Relaxed structures from a DFT study of an adatom of Ti on free-standing monolayer 1T-HfS2

They can include metastable forms and reference structures, such as a clean host or a free molecule. Learned potentials proposed many of the starting structures, and made any amorphous part.

A slab (Hf36S72Ti, charge -1, net moment 1 μB), relaxed in r2SCAN+rVV10:
109
Lattice="21.7999 0 0 -10.8999 18.8793 0 0 0 19" pbc="T T F"
S 10.888 16.79 7.574
S 9.077 1.048 7.676
S 12.719 1.045 7.664
S 16.356 1.046 7.652
S 20.001 1.045 7.654
S 1.813 1.052 7.682
S 5.443 1.053 7.673
S 0.003 4.19 7.696
S 3.627 4.194 7.697
S 7.26 4.197 7.686
S 10.897 4.198 7.673
S 14.538 4.197 7.665
S 18.182 4.192 7.676
S -1.809 7.341 7.698
S 1.814 7.341 7.707
S 5.444 7.346 7.699
S 9.08 7.348 7.686
S 12.715 7.349 7.677
S 16.358 7.347 7.68
S -3.632 10.493 7.696
S 0.002 10.488 7.704
S 3.633 10.492 7.706
S 7.266 10.495 7.697
S 10.894 10.495 7.674
S 14.532 10.501 7.688
S -5.46 13.641 7.7
S -1.819 13.632 7.696
S 1.822 13.63 7.697
S 5.457 13.636 7.695
S 9.079 13.637 7.683
S 12.708 13.641 7.681
S -7.276 16.787 7.679
S -3.644 16.777 7.687
S 0.001 16.772 7.678
S 3.645 16.771 7.675
S 7.281 16.768 7.653
Hf 3.619 0.003 9.094
Hf 10.905 -0.001 9.102
Hf 1.801 3.111 9.127
Hf 5.439 3.139 9.127
Hf 9.082 3.142 9.11
Hf 12.727 3.141 9.097
Hf 16.37 3.128 9.097
Hf 19.99 3.096 9.118
Hf -0.003 6.273 9.145
Hf 3.629 6.283 9.138
Hf 7.267 6.294 9.121
Hf 10.904 6.297 9.111
Hf 14.537 6.29 9.103
Hf 18.169 6.276 9.124
Hf -1.82 9.435 9.137
Hf 1.819 9.439 9.142
Hf 5.457 9.448 9.138
Hf 16.341 9.442 9.124
Hf 9.085 9.454 9.127
Hf 12.714 9.456 9.12
Hf -3.642 12.592 9.135
Hf 0.003 12.592 9.137
Hf 3.649 12.6 9.143
Hf 7.289 12.617 9.128
Hf 10.89 12.599 9.097
Hf 14.513 12.607 9.138
Hf -5.479 15.74 9.137
Hf -1.822 15.74 9.123
Hf 1.833 15.74 9.123
Hf 5.496 15.754 9.117
Hf 9.156 15.769 9.124
Hf 12.657 15.767 9.079
Hf 10.905 18.797 9.126
Hf -3.648 18.874 9.118
Hf 3.66 18.873 9.097
Hf 7.3 18.861 9.063
S 10.906 2.098 10.542
S 14.54 2.094 10.536
S 18.16 2.092 10.549
S 12.72 5.239 10.543
S 16.346 5.237 10.545
S 1.821 17.838 10.544
S 5.451 17.839 10.548
S 0 2.058 10.576
S 3.636 2.092 10.569
S 7.269 2.096 10.556
S -1.822 5.226 10.562
S 1.817 5.231 10.572
S 5.455 5.241 10.567
S 9.089 5.241 10.552
S -3.639 8.386 10.562
S -0.003 8.388 10.575
S 3.637 8.389 10.575
S 7.272 8.389 10.567
S 10.903 8.39 10.558
S 14.532 8.385 10.554
S -5.458 11.54 10.566
S -1.82 11.54 10.57
S 1.818 11.542 10.575
S 5.461 11.545 10.572
S 9.089 11.539 10.57
S 12.716 11.531 10.562
S 10.919 14.601 10.647
S -7.303 14.706 10.569
S -3.64 14.692 10.566
S 0.002 14.693 10.561
S 3.647 14.698 10.561
S 7.3 14.705 10.575
S -5.444 17.836 10.561
S -1.811 17.836 10.552
S -8.999 17.858 10.644
S 8.997 17.88 10.619
Ti 10.888 16.791 11.426

A slab (Hf36S72Ti, charge -1, net moment 1 μB), relaxed in HSE06:
109
Lattice="21.8967 0 0 -10.9484 18.9631 0 0 0 19" pbc="T T F"
S 16.432 1.049 7.645
S 20.097 1.05 7.648
S 7.314 16.837 7.648
S 10.935 16.865 7.581
S 12.774 1.049 7.657
S 1.818 1.058 7.681
S 5.462 1.056 7.674
S 9.116 1.052 7.671
S 0.003 4.21 7.693
S 3.642 4.214 7.695
S 7.29 4.216 7.681
S 10.944 4.217 7.666
S 14.603 4.216 7.657
S 18.264 4.211 7.67
S -1.817 7.374 7.695
S 1.821 7.374 7.704
S 5.467 7.379 7.696
S 9.118 7.381 7.681
S 12.771 7.382 7.67
S 16.431 7.381 7.675
S -3.648 10.541 7.693
S 0.001 10.535 7.7
S 3.648 10.539 7.703
S 7.296 10.542 7.694
S 10.94 10.544 7.672
S 14.596 10.55 7.684
S -5.487 13.704 7.7
S -1.829 13.693 7.693
S 1.829 13.69 7.694
S 5.48 13.696 7.692
S 9.116 13.7 7.68
S 12.763 13.708 7.683
S -0.001 16.846 7.674
S 3.66 16.843 7.669
S -7.315 16.859 7.683
S -3.663 16.851 7.685
Hf 3.621 0.002 9.087
Hf 10.955 -0.001 9.091
Hf 1.807 3.124 9.121
Hf 16.447 3.136 9.084
Hf 20.079 3.105 9.109
Hf 5.462 3.153 9.118
Hf 9.124 3.155 9.1
Hf 12.786 3.153 9.083
Hf -0.005 6.302 9.14
Hf 3.643 6.312 9.131
Hf 7.298 6.322 9.113
Hf 10.953 6.324 9.1
Hf 14.603 6.317 9.091
Hf 18.25 6.303 9.116
Hf -1.829 9.478 9.129
Hf 1.826 9.481 9.136
Hf 5.479 9.492 9.13
Hf 9.124 9.496 9.117
Hf 12.769 9.5 9.109
Hf 16.413 9.484 9.116
Hf -3.661 12.649 9.13
Hf 0.001 12.649 9.129
Hf 3.663 12.657 9.139
Hf 7.321 12.675 9.12
Hf 10.932 12.666 9.086
Hf 14.573 12.666 9.133
Hf -5.507 15.813 9.134
Hf -1.832 15.81 9.116
Hf 1.842 15.81 9.115
Hf 5.526 15.824 9.108
Hf 9.204 15.845 9.138
Hf 12.702 15.844 9.093
Hf 7.352 18.933 9.05
Hf 10.952 18.872 9.139
Hf -3.667 18.958 9.111
Hf 3.683 18.955 9.083
S 7.301 2.107 10.544
S 10.956 2.107 10.527
S 14.605 2.103 10.519
S 18.24 2.101 10.533
S 9.129 5.265 10.538
S 12.777 5.262 10.527
S 16.417 5.258 10.529
S -3.657 8.423 10.55
S 10.95 8.427 10.543
S 14.595 8.421 10.539
S 12.769 11.58 10.548
S 0.001 14.758 10.55
S 3.662 14.764 10.549
S -5.469 17.917 10.55
S -1.819 17.916 10.539
S 1.831 17.919 10.529
S 5.476 17.92 10.532
S -0.002 2.074 10.572
S 3.651 2.103 10.558
S -1.832 5.25 10.55
S 1.824 5.256 10.562
S 5.479 5.265 10.556
S -0.004 8.427 10.565
S 3.652 8.427 10.565
S 7.304 8.426 10.555
S -5.483 11.59 10.555
S -1.829 11.591 10.56
S 1.824 11.593 10.564
S 5.484 11.595 10.561
S 9.128 11.59 10.557
S 10.969 14.659 10.646
S -7.332 14.768 10.564
S -3.655 14.757 10.556
S 7.327 14.767 10.57
S -9.035 17.936 10.645
S 9.032 17.962 10.614
Ti 10.932 16.865 11.419

A slab (Hf36S72Ti, charge -2), relaxed in r2SCAN+rVV10:
109
Lattice="21.7999 0 0 -10.8999 18.8793 0 0 0 19" pbc="T T F"
S 10.902 16.781 7.585
S 5.44 1.042 7.69
S 9.078 1.044 7.704
S 12.719 1.045 7.699
S 16.361 1.043 7.68
S 1.808 1.051 7.68
S 19.996 1.051 7.675
S 0.002 4.189 7.716
S 3.623 4.19 7.708
S 7.261 4.194 7.703
S 10.899 4.196 7.7
S 14.538 4.196 7.699
S 18.179 4.192 7.704
S -1.812 7.341 7.723
S 1.813 7.34 7.722
S 5.443 7.346 7.711
S 9.082 7.348 7.703
S 12.719 7.349 7.704
S 16.358 7.349 7.713
S -3.634 10.495 7.728
S -0.001 10.489 7.726
S 3.633 10.492 7.721
S 7.266 10.501 7.707
S 10.901 10.502 7.689
S 14.536 10.502 7.714
S -5.456 13.639 7.727
S -1.822 13.633 7.728
S 1.819 13.632 7.722
S 5.457 13.637 7.714
S 9.077 13.643 7.679
S 12.727 13.643 7.684
S -7.268 16.77 7.685
S -3.644 16.773 7.714
S -0.002 16.772 7.712
S 3.642 16.773 7.703
S 7.271 16.77 7.675
Hf 10.899 -0.001 9.135
Hf 1.804 3.084 9.147
Hf 5.422 3.116 9.134
Hf 9.073 3.141 9.129
Hf 12.726 3.141 9.127
Hf 16.378 3.117 9.127
Hf 19.997 3.085 9.142
Hf 7.266 6.294 9.136
Hf 10.9 6.305 9.13
Hf 14.534 6.294 9.135
Hf 9.097 9.481 9.132
Hf 12.703 9.48 9.136
Hf 7.314 12.629 9.146
Hf 10.901 12.663 9.112
Hf 5.51 15.752 9.141
Hf 9.171 15.782 9.15
Hf -7.33 18.841 9.112
Hf 7.329 18.843 9.102
Hf 10.901 18.778 9.149
Hf -3.675 18.871 9.137
Hf 3.673 18.871 9.126
Hf 0.001 6.266 9.165
Hf 3.633 6.274 9.154
Hf 18.168 6.274 9.154
Hf -1.822 9.436 9.162
Hf 1.824 9.436 9.16
Hf 5.467 9.45 9.154
Hf 16.334 9.45 9.16
Hf -3.656 12.6 9.173
Hf 0.001 12.593 9.162
Hf 3.658 12.6 9.162
Hf 14.487 12.628 9.155
Hf -1.834 15.742 9.159
Hf 1.834 15.742 9.153
Hf -5.509 15.751 9.155
Hf 12.63 15.783 9.155
S -0.001 2.061 10.6
S 3.636 2.095 10.588
S 7.261 2.095 10.576
S 10.901 2.1 10.572
S 14.54 2.094 10.568
S 18.164 2.093 10.581
S -1.818 5.227 10.587
S 1.819 5.229 10.588
S 5.454 5.238 10.578
S 9.086 5.243 10.573
S 12.715 5.242 10.572
S 16.346 5.236 10.575
S -3.637 8.386 10.592
S 0.001 8.387 10.594
S 3.639 8.388 10.588
S 7.274 8.391 10.578
S 10.899 8.397 10.576
S 14.525 8.389 10.581
S -5.464 11.542 10.596
S -1.817 11.538 10.598
S 1.821 11.539 10.593
S 5.465 11.544 10.587
S 9.087 11.537 10.587
S 12.711 11.537 10.592
S -7.299 14.703 10.61
S -3.644 14.694 10.596
S 0.003 14.691 10.591
S 3.647 14.694 10.585
S 7.297 14.703 10.599
S -5.452 17.836 10.592
S -1.818 17.839 10.581
S 1.822 17.838 10.575
S 5.452 17.835 10.58
S 10.899 14.603 10.663
S -9.013 17.873 10.663
S 9.01 17.873 10.658
Ti 10.897 16.784 11.415

A slab (Hf36S72Ti, charge -2), relaxed in HSE06:
109
Lattice="21.8967 0 0 -10.9484 18.9631 0 0 0 19" pbc="T T F"
S 10.951 16.855 7.593
S 5.462 1.044 7.713
S 9.12 1.049 7.728
S 12.776 1.05 7.726
S 16.436 1.046 7.708
S 1.815 1.057 7.692
S 20.085 1.058 7.69
S 0.001 4.207 7.731
S 3.641 4.208 7.724
S 7.295 4.212 7.726
S 10.949 4.214 7.726
S 14.603 4.213 7.726
S 18.258 4.21 7.724
S -1.821 7.373 7.737
S 1.822 7.372 7.734
S 5.47 7.377 7.728
S 9.123 7.379 7.725
S 12.776 7.38 7.728
S 16.428 7.379 7.732
S -3.651 10.54 7.741
S -0.001 10.536 7.737
S 3.651 10.539 7.734
S 7.299 10.546 7.723
S 14.6 10.548 7.731
S 10.951 10.551 7.712
S -5.48 13.7 7.741
S -1.83 13.695 7.741
S 1.828 13.694 7.736
S 5.481 13.698 7.73
S 9.116 13.703 7.691
S 12.786 13.703 7.697
S -7.298 16.842 7.698
S -3.659 16.848 7.732
S -0.001 16.849 7.733
S 3.658 16.849 7.724
S 7.302 16.843 7.689
Hf 5.443 3.124 9.148
Hf 16.455 3.125 9.146
Hf 9.113 3.154 9.149
Hf 12.785 3.154 9.149
Hf 10.949 6.334 9.149
Hf 9.14 9.527 9.147
Hf 10.949 12.744 9.121
Hf -7.386 18.912 9.122
Hf 7.388 18.912 9.117
Hf 3.697 18.954 9.146
Hf 10.949 -0.002 9.156
Hf 1.81 3.093 9.155
Hf 20.088 3.094 9.154
Hf 0.001 6.293 9.175
Hf 3.648 6.301 9.165
Hf 7.298 6.322 9.153
Hf 14.6 6.322 9.155
Hf 18.25 6.301 9.167
Hf -1.83 9.478 9.17
Hf 1.832 9.478 9.167
Hf 5.491 9.493 9.164
Hf 12.758 9.527 9.15
Hf 16.406 9.493 9.172
Hf 0.001 12.649 9.17
Hf -3.673 12.656 9.182
Hf 3.674 12.656 9.175
Hf 7.35 12.688 9.154
Hf 14.548 12.688 9.165
Hf -5.539 15.823 9.166
Hf -1.843 15.811 9.173
Hf 1.844 15.811 9.167
Hf 5.54 15.823 9.153
Hf 9.226 15.861 9.174
Hf 12.672 15.861 9.179
Hf 10.949 18.846 9.174
Hf -3.696 18.953 9.151
S 0 2.074 10.61
S 3.648 2.102 10.594
S 7.292 2.104 10.589
S 10.949 2.109 10.589
S 14.607 2.102 10.586
S 18.25 2.1 10.591
S -1.825 5.252 10.593
S 1.827 5.253 10.592
S 5.477 5.262 10.587
S 9.125 5.267 10.588
S 12.772 5.266 10.589
S 16.422 5.26 10.588
S -3.651 8.424 10.598
S 0.002 8.425 10.598
S 3.654 8.426 10.593
S 7.306 8.43 10.586
S 10.948 8.437 10.588
S 14.591 8.428 10.592
S -5.486 11.593 10.601
S -1.824 11.588 10.601
S 1.828 11.589 10.597
S 5.488 11.594 10.592
S 9.128 11.593 10.593
S 12.767 11.592 10.598
S -7.328 14.766 10.619
S -3.66 14.757 10.602
S 0.003 14.753 10.598
S 3.663 14.757 10.593
S 7.328 14.765 10.609
S -5.48 17.914 10.599
S -1.828 17.916 10.593
S 1.831 17.915 10.588
S 5.482 17.911 10.591
S 10.947 14.672 10.675
S -9.058 17.949 10.675
S 9.057 17.949 10.67
Ti 10.947 16.857 11.407

A slab (Hf36S72Ti, charge +2, net moment 2 μB), relaxed in HSE06:
109
Lattice="21.8967 0 0 -10.9484 18.9631 0 0 0 19" pbc="T T F"
S 10.957 16.861 7.428
S 1.861 1.055 7.46
S 5.515 1.078 7.513
S 16.384 1.081 7.526
S 20.029 1.061 7.472
S -0.002 4.211 7.498
S 3.672 4.213 7.521
S 18.222 4.214 7.531
S -1.833 7.37 7.508
S 1.831 7.37 7.504
S 5.492 7.365 7.532
S 16.405 7.365 7.541
S -3.657 10.53 7.507
S -0.001 10.535 7.499
S 3.657 10.531 7.502
S 7.315 10.515 7.524
S 10.952 10.489 7.526
S 14.584 10.514 7.53
S -5.478 13.696 7.496
S -1.825 13.704 7.503
S 1.825 13.705 7.501
S 5.479 13.699 7.493
S 9.148 13.654 7.465
S 12.757 13.656 7.471
S -7.281 16.888 7.46
S -3.64 16.878 7.519
S 0 16.877 7.531
S 3.64 16.881 7.523
S 7.275 16.899 7.465
S 9.13 1.068 7.564
S 12.768 1.069 7.568
S 7.314 4.213 7.565
S 10.95 4.216 7.589
S 14.585 4.214 7.573
S 9.134 7.363 7.568
S 12.766 7.363 7.573
Hf 9.067 15.771 8.738
Hf -0.003 0.069 8.763
Hf -9.067 15.767 8.763
Hf 3.748 0.057 8.874
Hf 18.147 0.062 8.897
Hf -1.834 3.198 8.933
Hf 1.836 3.196 8.925
Hf 0.001 6.336 8.928
Hf 3.649 6.335 8.945
Hf -1.82 9.485 8.935
Hf 1.821 9.485 8.931
Hf 5.463 9.475 8.944
Hf 10.952 12.526 8.897
Hf -7.272 12.617 8.931
Hf -3.637 12.636 8.926
Hf 0 12.638 8.93
Hf 3.637 12.635 8.921
Hf 7.273 12.617 8.927
Hf -5.439 15.795 8.923
Hf -1.813 15.796 8.943
Hf 1.813 15.797 8.943
Hf 5.439 15.793 8.927
Hf 7.339 0 8.992
Hf 10.948 0.004 8.993
Hf 14.557 0.001 8.999
Hf 5.494 3.196 8.993
Hf 9.131 3.165 9.022
Hf 12.765 3.166 9.027
Hf 16.401 3.198 9.005
Hf -3.648 6.336 8.953
Hf 7.302 6.319 8.993
Hf 10.948 6.312 9.028
Hf 14.595 6.32 9.002
Hf 9.104 9.446 8.999
Hf 12.794 9.445 9.004
Hf -5.461 9.476 8.952
S 0.003 2.057 10.318
S -7.34 14.777 10.317
S 7.346 14.777 10.308
S 10.943 14.78 10.334
S -9.146 17.897 10.339
S 9.148 17.89 10.334
S 3.632 2.082 10.364
S 7.285 2.099 10.427
S 10.946 2.095 10.448
S 14.608 2.1 10.435
S 18.266 2.088 10.379
S -1.813 5.26 10.376
S 1.817 5.257 10.37
S 5.456 5.275 10.415
S 9.112 5.272 10.448
S 16.441 5.278 10.425
S -3.64 8.435 10.384
S 0.002 8.427 10.367
S 3.642 8.433 10.378
S 7.281 8.439 10.417
S 10.947 8.441 10.435
S 14.616 8.44 10.425
S -5.475 11.603 10.375
S -1.826 11.592 10.366
S 1.829 11.592 10.363
S 5.477 11.602 10.368
S 9.131 11.615 10.373
S 12.766 11.615 10.378
S -3.663 14.749 10.368
S 0 14.741 10.376
S 3.662 14.746 10.368
S -5.505 17.907 10.364
S -1.828 17.89 10.413
S 1.824 17.889 10.416
S 5.5 17.904 10.373
S 12.781 5.273 10.453
Ti 10.953 16.86 11.572

A slab (Hf36S72Ti, charge +1, net moment 3 μB), relaxed in HSE06:
109
Lattice="21.8967 0 0 -10.9484 18.9631 0 0 0 19" pbc="T T F"
S 1.818 1.047 7.578
S 20.079 1.047 7.577
S 5.484 1.058 7.563
S 9.122 1.052 7.574
S 12.774 1.052 7.574
S 16.413 1.057 7.563
S 0 4.204 7.584
S 3.649 4.208 7.578
S 7.298 4.211 7.574
S 10.948 4.212 7.574
S 14.598 4.211 7.573
S 18.248 4.208 7.578
S -1.823 7.371 7.575
S 1.823 7.371 7.575
S 5.474 7.373 7.573
S 9.124 7.374 7.573
S 12.772 7.374 7.573
S 16.423 7.373 7.572
S -3.65 10.536 7.575
S 0 10.534 7.574
S 3.65 10.536 7.575
S 7.302 10.536 7.578
S 10.948 10.522 7.562
S 14.595 10.536 7.578
S -5.482 13.699 7.584
S -1.827 13.694 7.575
S 1.827 13.694 7.575
S 5.482 13.698 7.584
S 9.124 13.703 7.578
S 12.772 13.702 7.577
S -7.307 16.851 7.578
S -3.653 16.856 7.578
S 0 16.854 7.573
S 3.653 16.856 7.579
S 7.306 16.851 7.578
S 10.948 16.855 7.616
Hf 0.001 0.027 8.996
Hf 3.702 0.029 8.958
Hf 10.95 0.001 9.003
Hf 18.199 0.027 8.959
Hf -1.832 3.172 9.014
Hf 1.833 3.173 9.013
Hf 5.484 3.178 9.018
Hf 9.128 3.161 9.01
Hf 12.77 3.161 9.009
Hf 16.415 3.176 9.017
Hf -3.649 6.326 9.004
Hf 0 6.324 9.007
Hf 3.649 6.326 9.004
Hf 7.301 6.319 9.003
Hf 10.949 6.315 9.009
Hf 14.596 6.318 9.002
Hf -5.468 9.477 9.004
Hf -1.822 9.481 9.007
Hf 1.822 9.482 9.007
Hf 5.468 9.477 9.004
Hf 9.112 9.464 9.017
Hf 12.785 9.463 9.017
Hf -7.291 12.626 9.013
Hf -3.646 12.638 9.007
Hf 0 12.638 9.007
Hf 3.647 12.639 9.008
Hf 7.292 12.627 9.013
Hf 10.949 12.582 8.958
Hf -9.098 15.787 8.995
Hf -5.457 15.801 9.013
Hf -1.819 15.797 9.004
Hf 1.82 15.797 9.005
Hf 5.46 15.801 9.014
Hf 9.1 15.787 8.997
Hf -3.627 18.96 9.018
Hf 3.631 18.96 9.018
S 3.657 2.098 10.435
S 7.3 2.106 10.442
S 10.948 2.104 10.44
S 14.597 2.106 10.442
S 18.24 2.099 10.435
S -1.826 5.265 10.444
S 1.826 5.264 10.444
S 5.474 5.271 10.443
S 9.123 5.267 10.44
S 12.774 5.267 10.44
S 16.422 5.271 10.442
S -3.65 8.427 10.44
S 0 8.426 10.441
S 3.65 8.426 10.44
S 7.295 8.424 10.443
S 10.948 8.425 10.441
S 14.602 8.424 10.442
S -5.476 11.587 10.444
S -1.826 11.587 10.441
S 1.825 11.587 10.441
S 5.476 11.587 10.444
S 9.134 11.584 10.435
S 12.763 11.584 10.434
S -3.65 14.749 10.444
S 0 14.748 10.44
S 3.65 14.749 10.444
S -5.477 17.918 10.435
S -1.821 17.906 10.443
S 1.821 17.906 10.443
S 5.477 17.918 10.435
S 0 2.094 10.455
S 10.949 14.674 10.494
S -7.309 14.753 10.455
S 7.309 14.753 10.455
S -9.061 17.944 10.494
S 9.06 17.945 10.494
Ti 10.947 16.854 11.438

A slab (Hf36S72Ti, net moment 2 μB), relaxed in HSE06:
109
Lattice="21.8967 0 0 -10.9484 18.9631 0 0 0 19" pbc="T T F"
S 5.479 1.056 7.648
S 16.42 1.055 7.648
S 10.948 10.53 7.648
S 10.948 16.856 7.557
S 1.815 1.036 7.67
S 20.082 1.036 7.67
S 9.122 1.052 7.655
S 12.776 1.052 7.655
S 0.001 4.2 7.672
S 3.642 4.206 7.665
S 7.297 4.213 7.656
S 10.949 4.214 7.656
S 14.601 4.212 7.655
S 18.256 4.206 7.664
S -1.819 7.371 7.665
S 1.82 7.371 7.665
S 5.471 7.377 7.659
S 9.124 7.377 7.656
S 12.773 7.377 7.655
S 16.427 7.377 7.658
S -3.65 10.541 7.664
S 0 10.535 7.665
S 3.65 10.541 7.665
S 7.302 10.546 7.665
S 14.595 10.546 7.664
S -5.486 13.703 7.671
S -1.83 13.693 7.664
S 1.831 13.693 7.665
S 5.487 13.702 7.672
S 9.134 13.713 7.67
S 12.762 13.713 7.67
S -7.32 16.857 7.67
S -3.66 16.853 7.664
S 0 16.852 7.658
S 3.661 16.853 7.663
S 7.319 16.856 7.669
Hf 3.675 0.015 9.05
Hf 10.95 -0.002 9.081
Hf 18.226 0.012 9.052
Hf 1.815 3.138 9.103
Hf 20.083 3.137 9.103
Hf 5.472 3.169 9.096
Hf 9.124 3.16 9.089
Hf 12.775 3.16 9.088
Hf 16.427 3.167 9.095
Hf -3.645 6.315 9.09
Hf 0 6.313 9.105
Hf 3.645 6.316 9.091
Hf 7.298 6.322 9.082
Hf 10.949 6.322 9.089
Hf 14.6 6.321 9.081
Hf -5.476 9.487 9.09
Hf -1.826 9.481 9.096
Hf 1.826 9.481 9.097
Hf 5.477 9.488 9.091
Hf 9.116 9.48 9.096
Hf 12.782 9.48 9.096
Hf -3.656 12.646 9.104
Hf 0 12.644 9.096
Hf 3.657 12.646 9.105
Hf 10.948 12.613 9.05
Hf 7.314 12.662 9.103
Hf 14.583 12.662 9.102
Hf -5.499 15.806 9.102
Hf -1.831 15.801 9.09
Hf 1.832 15.802 9.09
Hf 5.5 15.805 9.102
Hf 9.191 15.841 9.09
Hf 12.706 15.841 9.091
Hf 10.949 18.886 9.09
Hf -3.643 18.957 9.096
Hf 3.646 18.957 9.095
S 0 2.068 10.543
S 3.658 2.105 10.524
S 7.3 2.107 10.523
S 10.949 2.105 10.519
S 14.598 2.107 10.523
S 18.24 2.106 10.524
S -1.826 5.259 10.53
S 1.826 5.259 10.53
S 5.476 5.27 10.526
S 9.123 5.268 10.52
S 12.775 5.268 10.519
S 16.421 5.27 10.524
S -3.652 8.426 10.524
S 0 8.427 10.53
S 3.652 8.427 10.525
S 7.298 8.425 10.526
S 10.949 8.427 10.523
S 14.6 8.425 10.525
S -5.482 11.592 10.529
S -1.826 11.589 10.53
S 1.826 11.59 10.53
S 5.482 11.592 10.53
S 9.129 11.583 10.524
S 12.768 11.583 10.524
S -7.333 14.769 10.542
S -3.656 14.755 10.529
S 0 14.752 10.524
S 3.656 14.755 10.53
S 7.333 14.769 10.543
S -5.471 17.917 10.524
S -1.821 17.91 10.525
S 1.822 17.91 10.524
S 5.472 17.916 10.524
S 10.949 14.644 10.613
S -9.032 17.962 10.613
S 9.033 17.962 10.612
Ti 10.947 16.857 11.443

A slab (Hf36S72Ti, charge -1, net moment 1 μB), relaxed in HSE06:
109
Lattice="21.8967 0 0 -10.9484 18.9631 0 0 0 19" pbc="T T F"
S 12.778 7.377 7.65
S 10.949 10.547 7.638
S 9.114 13.717 7.643
S 12.785 13.718 7.644
S 10.949 16.841 7.579
S 1.823 1.036 7.688
S 5.472 1.04 7.681
S 9.12 1.043 7.686
S 12.776 1.043 7.682
S 16.426 1.04 7.674
S 20.08 1.035 7.684
S 0.002 4.196 7.701
S 3.639 4.202 7.688
S 7.293 4.205 7.673
S 10.948 4.206 7.664
S 14.605 4.206 7.668
S 18.261 4.202 7.683
S -1.817 7.371 7.691
S 1.821 7.371 7.692
S 5.465 7.377 7.673
S 9.12 7.376 7.652
S 16.434 7.378 7.67
S -3.644 10.542 7.692
S 0.001 10.536 7.699
S 3.646 10.541 7.692
S 7.292 10.55 7.664
S 14.606 10.552 7.664
S -5.474 13.702 7.693
S -1.826 13.693 7.704
S 1.828 13.693 7.703
S 5.476 13.701 7.69
S -7.296 16.848 7.683
S 0 16.847 7.699
S 3.653 16.85 7.695
S 7.3 16.847 7.677
S -3.652 16.851 7.7
Hf 10.949 12.708 9.047
Hf 10.95 -0.001 9.118
Hf 1.818 3.126 9.138
Hf 5.463 3.149 9.116
Hf 16.437 3.147 9.11
Hf 20.08 3.125 9.135
Hf 9.121 3.164 9.103
Hf 12.779 3.164 9.098
Hf 0.001 6.306 9.13
Hf 3.654 6.311 9.117
Hf 7.303 6.328 9.09
Hf 10.95 6.337 9.077
Hf 14.596 6.328 9.085
Hf 18.245 6.31 9.113
Hf -1.83 9.478 9.127
Hf 1.832 9.478 9.127
Hf 5.491 9.492 9.113
Hf 9.135 9.517 9.076
Hf 12.763 9.518 9.076
Hf 16.408 9.492 9.112
Hf -3.667 12.645 9.139
Hf 0.001 12.642 9.135
Hf 3.67 12.645 9.138
Hf 7.345 12.676 9.103
Hf 14.554 12.676 9.106
Hf -5.512 15.804 9.124
Hf -1.834 15.8 9.134
Hf 1.837 15.8 9.132
Hf 5.516 15.805 9.118
Hf 9.202 15.847 9.137
Hf 12.698 15.848 9.136
Hf -7.306 18.936 9.093
Hf 7.31 18.934 9.086
Hf 10.95 18.881 9.091
Hf -3.658 18.956 9.126
Hf 3.662 18.955 9.119
S 7.302 2.11 10.549
S 10.951 2.114 10.54
S 14.598 2.109 10.543
S 18.238 2.107 10.549
S 5.484 5.271 10.541
S 9.13 5.276 10.525
S 12.771 5.275 10.522
S 16.414 5.27 10.535
S -3.657 8.423 10.546
S 3.659 8.424 10.548
S 7.312 8.429 10.525
S 10.95 8.436 10.512
S 14.587 8.427 10.523
S -5.493 11.589 10.547
S 5.495 11.59 10.547
S 9.134 11.584 10.527
S 12.765 11.583 10.528
S 0 2.068 10.565
S 3.659 2.107 10.555
S -1.828 5.259 10.554
S 1.829 5.26 10.557
S 0.001 8.422 10.558
S -1.827 11.584 10.564
S 1.83 11.584 10.564
S 10.95 14.644 10.61
S 0.002 14.749 10.566
S -7.329 14.761 10.57
S -3.659 14.751 10.564
S 3.662 14.753 10.561
S 7.329 14.761 10.568
S -5.477 17.91 10.564
S -1.823 17.913 10.561
S 1.827 17.913 10.558
S 5.479 17.911 10.558
S -9.059 17.968 10.645
S 9.059 17.97 10.64
Ti 10.947 16.833 11.421
